Relaxed crystal structures

Ba2TiOF6 (Cc), relaxed in PBE:
{"group": "Cc", "cell": {"a": 11.598, "b": 9.405, "c": 7.296, "beta": 126.46}, "sites": [["Ba", "4a", 0, 0.1204, 0], ["Ba", "4a", 0.2035, 0.3248, 0.6562], ["Ti", "4a", 0.3765, 0.0065, 0.5728], ["O", "4a", 0.371, 0.0631, 0.7939], ["F", "4a", 0.0045, 0.1441, 0.3754], ["F", "4a", 0.0551, 0.4039, 0.1771], ["F", "4a", 0.1905, 0.0892, 0.8978], ["F", "4a", 0.2807, 0.1814, 0.3925], ["F", "4a", 0.3175, 0.4612, 0.0444], ["F", "4a", 0.4784, 0.167, 0.2116]]}

Gd2ZnTiO6 (P21/c), relaxed in PBE:
{"group": "P2_1/n", "cell": {"a": 5.394, "b": 5.705, "c": 7.766, "beta": 90.53}, "sites": [["Gd", "4e", 0.9816, 0.0668, 0.2522], ["Zn", "2b", 0.5, 0, 0], ["Ti", "2c", 0, 0.5, 0], ["O", "4e", 0.1127, 0.4583, 0.2408], ["O", "4e", 0.7041, 0.3147, 0.054], ["O", "4e", 0.1824, 0.208, 0.9382]]}

Lu2TiO5 (C2/c), relaxed in PBE:
{"group": "C2/c", "cell": {"a": 11.495, "b": 5.235, "c": 7.467, "beta": 113.59}, "sites": [["Ti", "4a", 0, 0, 0], ["Lu", "8f", 0.3611, -0.0093, 0.2477], ["O", "4e", 0, 0.1703, 0.25], ["O", "8f", 0.0739, 0.3188, -0.0426], ["O", "8f", 0.1705, -0.1472, 0.1412]]}

Hf2TiO6 (C2/c), relaxed in PBE:
{"group": "C2/c", "cell": {"a": 14.906, "b": 5.294, "c": 5.077, "beta": 91.48}, "sites": [["Ti", "4e", 0, 0.1807, 0.25], ["Hf", "8f", 0.1696, 0.7167, 0.2444], ["O", "8f", 0.0665, 0.1145, 0.9307], ["O", "8f", 0.0968, 0.3826, 0.3894], ["O", "8f", 0.2403, 0.9912, 0.5049]]}

Hf2TiO6 (C2/c), relaxed in PBE:
{"group": "C2/c", "cell": {"a": 15.629, "b": 5.169, "c": 5.39, "beta": 103.84}, "sites": [["Ti", "4e", 0, 0.1689, 0.25], ["Hf", "8f", 0.1736, 0.6962, 0.1992], ["O", "8f", 0.0721, 0.0499, 0.5974], ["O", "8f", 0.0957, 0.431, 0.3322], ["O", "8f", 0.2372, 0.9938, 0.4685]]}

Lu2TiO5 (P21/m), relaxed in PBE:
{"group": "P2_1/m", "cell": {"a": 5.978, "b": 3.649, "c": 11.246, "beta": 121.49}, "sites": [["Lu", "2e", 0.2744, 0.25, 0.848], ["Lu", "2e", 0.2577, 0.25, 0.5149], ["Ti", "2e", 0.3185, 0.25, 0.2075], ["O", "2e", 0.4615, 0.25, 0.0844], ["O", "2e", 0.48, 0.25, 0.4034], ["O", "2e", 0.553, 0.25, 0.7615], ["O", "2e", 1.0087, 0.25, 0.61], ["O", "2e", -0.0237, 0.25, 0.1471]]}

LuTiTaO6 (Cc), relaxed in PBE:
{"group": "Cc", "cell": {"a": 14.822, "b": 5.565, "c": 5.155, "beta": 90.98}, "sites": [["Lu", "4a", 0, 0.2181, 0.76], ["Ta", "4a", 0.177, 0.3126, 0.3125], ["Ti", "4a", 0.8434, 0.3211, 0.3144], ["O", "4a", 0.0922, 0.0908, 0.4272], ["O", "4a", 0.1041, 0.4181, 0.0048], ["O", "4a", 0.2668, 0.1315, 0.1374], ["O", "4a", 0.9158, 0.083, 0.4198], ["O", "4a", 0.9162, 0.4408, 0.0344], ["O", "4a", 0.7477, 0.1334, 0.143]]}

Hf2TiO6 (P21/c), relaxed in PBE:
{"group": "P2_1/c", "cell": {"a": 7.947, "b": 4.83, "c": 5.711, "beta": 102.07}, "sites": [["Ti", "2a", 0, 0, 0], ["Hf", "4e", 0.328, 0.5035, 0.2759], ["O", "4e", 0.1005, 0.7768, 0.7699], ["O", "4e", 0.2145, 0.202, 0.0434], ["O", "4e", 0.4499, 0.7679, 0.0884]]}

Bi4Ti3O12 (Fmm2), relaxed in PBE:
{"group": "Fmm2", "cell": {"a": 33.4, "b": 5.503, "c": 5.656}, "sites": [["Ti", "4a", 0, 0, 0.036], ["Ti", "8d", 0.1257, 0, 0.0362], ["Bi", "8d", 0.0653, 0, 0.5966], ["Bi", "8d", 0.2118, 0, 0.6475], ["O", "8c", 0, 0.2602, 0.2361], ["O", "8b", 0.25, 0.25, 0.348], ["O", "8d", 0.0583, 0, -0.0181], ["O", "8d", 0.179, 0, 0.0152], ["O", "16e", 0.115, 0.2584, 0.2496]]}

Bi2TiO5 (Cmc21), relaxed in PBE:
{"group": "Cmc2_1", "cell": {"a": 16.061, "b": 5.719, "c": 5.692}, "sites": [["Bi", "8b", 0.1701, 0.2001, 0.25], ["Ti", "4a", 0, 0.6901, 0.1799], ["O", "8b", 0.0931, 0.8553, 0.1197], ["O", "8b", 0.2529, 0.466, 0.4554], ["O", "4a", 0, 0.4351, -0.0183]]}

LuTiTaO6 (P21), relaxed in PBE:
{"group": "P2_1", "cell": {"a": 7.922, "b": 5.16, "c": 5.586, "beta": 110.77}, "sites": [["Lu", "2a", -0.0053, 0.76, 0.2116], ["Ta", "2a", 0.3344, 0.3069, 0.4999], ["Ti", "2a", 0.6673, 0.3166, 0.135], ["O", "2a", 0.171, 0.4211, 0.1832], ["O", "2a", 0.1802, 0.0172, 0.5325], ["O", "2a", 0.5161, 0.1345, 0.397], ["O", "2a", 0.8191, 0.4248, 0.9858], ["O", "2a", 0.8029, 0.018, 0.3156], ["O", "2a", 0.4791, 0.1416, 0.8739]]}
